Relaxed surfaces of NaBi2Ta11B4 (Pmm2)

Miller indices refer to the conventional cell with roughly a = 3.3 Å, b = 3.2 Å, c = 27.4 Å. A slab's termination, or an adsorbate's site, needn't be the most stable one. Unless it was free, the lattice is the bulk crystal's, which may come from another functional.

A (001) slab (8 B, 4 Bi, 2 Na and 22 Ta atoms), relaxed in r2SCAN with the first 30 atoms held:
36
Lattice="4.6604 0 0 0.1246 4.6587 0 0 0 42.2037" pbc="T T F"
Ta 0 0 11.912
Ta 2.393 2.329 11.912
Ta 2.33 0 13.443
Ta 0.062 2.329 13.443
Ta 0 0 15.088
Ta 2.393 2.329 15.088
Ta 2.33 0 16.743
Ta 0.062 2.329 16.743
Ta 0 0 18.504
Ta 2.393 2.329 18.504
B 2.33 0 19.25
B 0.062 2.329 19.25
B 1.196 1.165 20.309
B 3.589 3.494 20.309
Ta 3.526 1.165 21.026
Ta 1.259 3.494 21.026
Ta 1.196 1.165 22.827
Ta 3.589 3.494 22.827
B 3.526 1.165 23.545
B 1.259 3.494 23.545
B 0 0 24.605
B 2.393 2.329 24.605
Ta 2.33 0 25.339
Ta 0.062 2.329 25.339
Ta 0 0 27.124
Ta 2.393 2.329 27.124
Ta 2.33 0 28.724
Ta 0.062 2.329 28.724
Ta 0 0 30.275
Ta 2.393 2.329 30.275
Na 0 0 7.742
Bi 2.33 0 9.985
Bi 0.062 2.329 9.985
Bi 2.33 0 32.199
Bi 0.062 2.329 32.199
Na 2.393 2.329 34.434

A (112) slab (20 B, 10 Bi, 5 Na and 55 Ta atoms), relaxed in r2SCAN with the first 31 atoms held:
90
Lattice="4.6604 0 0 -0.1246 27.6983 0 0 0 25.9583" pbc="T T F"
Ta 2.206 9.956 10.887
Ta 4.536 11.692 11.183
Bi 4.473 25.613 11.195
B 2.206 12.427 11.308
Na 2.268 0.403 11.62
Bi 4.598 2.88 12.042
B 4.536 17.706 12.209
Ta 2.206 18.429 12.332
Ta 2.268 4.802 12.37
Ta 4.598 6.311 12.628
B 1.072 13.275 12.635
Ta 4.536 20.189 12.633
Ta 3.402 13.981 12.755
Ta 2.268 7.932 12.904
Ta 2.206 21.766 12.902
Ta 1.072 15.757 13.058
Ta 4.598 9.564 13.183
B 3.402 16.465 13.179
Ta 4.536 23.295 13.163
Ta 2.268 11.3 13.479
Bi 2.206 25.222 13.491
B 4.598 12.035 13.604
Na 0 0.011 13.916
Bi 2.33 2.488 14.339
B 2.268 17.314 14.505
Ta -0.062 18.038 14.629
Ta 0 4.41 14.667
Ta 2.33 5.919 14.924
B 3.464 12.884 14.931
Ta 2.268 19.797 14.929
Ta 1.134 13.59 15.051
Bi 4.592 4.849 6.47
Bi 2.136 25.216 7.63
Ta 2.268 5.912 7.699
B 4.385 18.383 7.811
Ta 2.068 19.042 7.93
Ta 4.588 7.344 8.066
Ta 4.437 20.788 8.061
B 0.942 14.068 8.246
Ta 2.132 22.304 8.246
Na 4.467 27.388 8.152
Ta 3.251 14.672 8.336
Ta 2.204 8.835 8.383
Ta 4.498 10.43 8.546
B 3.299 17.103 8.471
Ta 0.952 16.468 8.62
Ta 4.467 23.849 8.589
Ta 2.148 12.093 9.02
B 4.502 12.806 8.978
Bi 2.246 3.463 9.442
Ta 4.581 5.247 9.882
B 2.106 18.041 10.013
Ta 4.46 18.763 10.114
Ta 2.245 6.763 10.328
Ta 2.144 20.486 10.347
B 3.323 13.65 10.418
Ta 1.001 14.36 10.547
Ta 4.562 8.377 10.634
Ta 4.481 22.074 10.604
Ta 2.15 23.686 10.643
Ta 3.333 16.117 10.797
B 1.005 16.836 10.935
Ta -0.002 7.584 15.191
Ta -0.075 21.348 15.215
Ta 3.464 15.36 15.271
B 1.143 16.073 15.402
Ta 2.336 9.217 15.471
Ta 0.012 10.938 15.695
Ta 2.246 22.866 15.678
B 2.365 11.667 15.81
Bi -0.087 24.759 16.039
B -0.023 16.901 16.837
Ta 2.329 17.611 16.794
Ta 2.292 4.167 16.931
Na 2.3 0.586 17.042
Ta -0.018 5.696 17.232
Ta 3.528 13.231 17.218
Ta -0.024 19.332 17.24
Ta 2.329 7.239 17.379
B 1.183 12.588 17.354
Ta 1.219 15.035 17.492
Ta 2.286 20.767 17.525
B 3.533 15.641 17.575
Ta 0.039 8.924 17.738
Bi 4.624 2.752 17.79
Ta -0.066 22.275 17.769
Ta 2.412 10.634 17.876
B 0.097 11.29 17.998
Bi 2.263 23.257 19.132
Na -0.071 25.329 19.326

A (111) slab (20 B, 10 Bi, 5 Na and 55 Ta atoms), relaxed in r2SCAN with the first 30 atoms held:
90
Lattice="4.6604 0 0 2.2679 27.4029 0 0 0 26.0494" pbc="T T F"
Ta 2.393 4.26 11.013
Ta 4.723 5.785 11.143
Ta 2.393 7.424 11.283
Ta 4.723 9.073 11.424
Ta 2.393 10.828 11.573
B 4.723 11.571 11.637
B 2.393 16.907 12.092
Ta 4.723 17.638 12.154
Ta 2.393 19.416 12.306
Ta 4.723 21.01 12.442
Ta 2.393 22.556 12.574
Bi 4.723 24.503 12.74
B 3.589 12.527 12.887
Ta 1.259 13.241 12.948
Na 2.393 27.018 12.955
Ta 3.589 15.035 13.101
Bi 2.455 2.119 13.168
B 5.919 15.751 13.162
Ta 4.785 4.062 13.334
Ta 2.455 5.587 13.464
Ta 4.785 7.226 13.604
Ta 2.455 8.875 13.744
Ta 4.785 10.63 13.894
B 2.455 11.372 13.958
B 4.785 16.709 14.413
Ta 2.455 17.44 14.475
Ta 4.785 19.218 14.627
Ta 2.455 20.812 14.763
Ta 4.785 22.358 14.895
Bi 2.455 24.305 15.061
Bi 4.661 23.841 6.741
Na 4.728 1.568 7.102
Bi 2.398 3.629 7.401
B 2.238 17.168 7.648
Ta 4.581 17.839 7.713
Ta 2.298 19.565 7.665
Ta 4.657 21.051 7.738
Ta 2.333 22.609 7.77
B 3.464 12.927 8.449
B 5.82 15.96 8.423
Ta 5.771 13.539 8.484
Ta 4.732 4.709 8.65
Ta 3.473 15.347 8.625
Ta 2.404 6.197 8.841
Ta 4.702 7.682 9.042
Ta 2.347 9.303 9.072
B 2.362 11.729 9.273
Ta 4.669 11.031 9.392
B 4.622 17.042 9.879
Ta 2.317 17.769 9.911
Ta 4.665 19.508 10.009
Ta 4.687 22.692 10.007
Ta 2.345 21.124 10.08
Bi 2.357 24.542 10.054
Na 4.694 27.101 10.15
Bi 4.725 2.393 10.509
B 1.181 12.704 10.645
Ta 3.518 13.421 10.714
Ta 5.851 15.195 10.819
B 3.524 15.924 10.896
B 1.326 12.349 15.152
Ta 3.657 13.075 15.229
Ta 1.327 14.848 15.336
B 3.668 15.566 15.406
Na 4.744 27.079 15.735
Ta 4.8 5.485 15.818
Bi 4.801 2.073 15.876
Ta 2.466 3.9 15.887
Ta 2.489 7.122 15.919
Ta 4.843 8.764 16.05
Ta 2.53 10.493 16.131
B 4.884 11.228 16.169
Ta 4.842 17.232 16.663
B 2.488 16.541 16.789
Ta 2.496 19.016 16.946
Ta 4.81 20.501 17.079
Ta 2.465 22.055 17.127
Ta 1.383 12.91 17.426
B 3.697 12.296 17.624
Ta 3.738 14.722 17.569
B 1.392 15.338 17.603
Ta 4.747 4.022 18.146
Ta 2.452 5.521 18.174
Ta 4.816 7.053 18.169
Ta 4.93 10.405 18.322
Bi 4.796 23.215 18.309
Ta 2.542 8.713 18.367
B 2.615 11.073 18.39
Na 2.464 25.297 18.607
Bi 2.418 2.671 19.066

A (110) slab (20 B, 10 Bi, 5 Na and 55 Ta atoms), relaxed in r2SCAN with the first 36 atoms held:
90
Lattice="4.6604 0 0 0 27.3037 0 0 0 25.3821" pbc="T T F"
Na 2.393 0.012 10.944
Bi 0.062 2.524 10.944
Ta 2.393 4.474 10.944
Ta 0.062 6.005 10.944
Ta 2.393 7.649 10.944
Ta 0.062 9.305 10.944
Ta 2.393 11.066 10.944
B 0.062 11.811 10.944
B 2.393 17.167 10.944
Ta 0.062 17.901 10.944
Ta 2.393 19.686 10.944
Ta 0.062 21.285 10.944
Ta 2.393 22.837 10.944
Bi 0.062 24.791 10.944
B 3.589 12.871 12.109
Ta 1.259 13.587 12.109
Ta 3.589 15.388 12.109
B 1.259 16.106 12.109
Na 0.125 0.012 13.273
Bi 2.455 2.524 13.273
Ta 0.125 4.474 13.273
Ta 2.455 6.005 13.273
Ta 0.125 7.649 13.273
Ta 2.455 9.305 13.273
Ta 0.125 11.066 13.273
B 2.455 11.811 13.273
B 0.125 17.167 13.273
Ta 2.455 17.901 13.273
Ta 0.125 19.686 13.273
Ta 2.455 21.285 13.273
Ta 0.125 22.837 13.273
Bi 2.455 24.791 13.273
B 1.321 12.871 14.438
Ta 3.651 13.587 14.438
Ta 1.321 15.388 14.438
B 3.651 16.106 14.438
Na 0.065 1.201 7.614
Bi 2.397 3.351 7.603
B 3.456 12.955 7.649
B 1.12 16.005 7.647
Ta 1.101 13.59 7.67
Ta 3.432 15.369 7.664
Bi 2.38 24.014 7.676
Ta 2.402 6.151 8.624
Ta 2.348 9.334 8.603
B 2.349 11.793 8.555
B 0.012 17.164 8.551
Ta 0.022 19.661 8.622
Ta 2.365 21.173 8.631
Ta 0.07 4.601 8.675
Ta 0.037 7.679 8.708
Ta 0 11.108 8.741
Ta 2.325 17.852 8.735
Ta 0.052 22.765 8.692
B 1.173 12.874 9.867
Ta 3.51 13.597 9.878
Ta 1.185 15.369 9.876
B 3.503 16.095 9.864
Ta 2.525 11.086 15.52
B 0.211 11.822 15.511
B 2.545 17.152 15.511
Ta 0.194 17.879 15.527
Ta 0.141 6.087 15.605
Ta 2.488 7.728 15.584
Ta 0.179 9.363 15.576
Ta 2.51 19.615 15.566
Ta 0.168 21.233 15.628
Ta 2.467 4.507 15.844
Ta 2.479 22.793 15.828
Bi 0.143 2.607 15.926
Bi 0.148 24.647 15.928
Na 2.468 27.175 16.116
Ta 1.379 13.557 16.663
Ta 3.707 15.402 16.661
B 3.685 12.967 16.874
B 1.351 15.99 16.881
Ta 0.261 11.145 17.724
B 2.606 11.813 17.742
B 0.271 17.13 17.748
Ta 2.59 17.81 17.734
Ta 0.153 7.815 17.835
Ta 2.545 9.468 17.9
Ta 0.216 19.513 17.913
Ta 0.111 4.814 18.003
Ta 2.462 6.312 17.98
Ta 2.514 20.989 17.954
Ta 0.177 22.544 18.048
Bi 2.443 3.61 19.179
Bi 2.507 23.698 19.167
Na 0.114 1.536 19.264
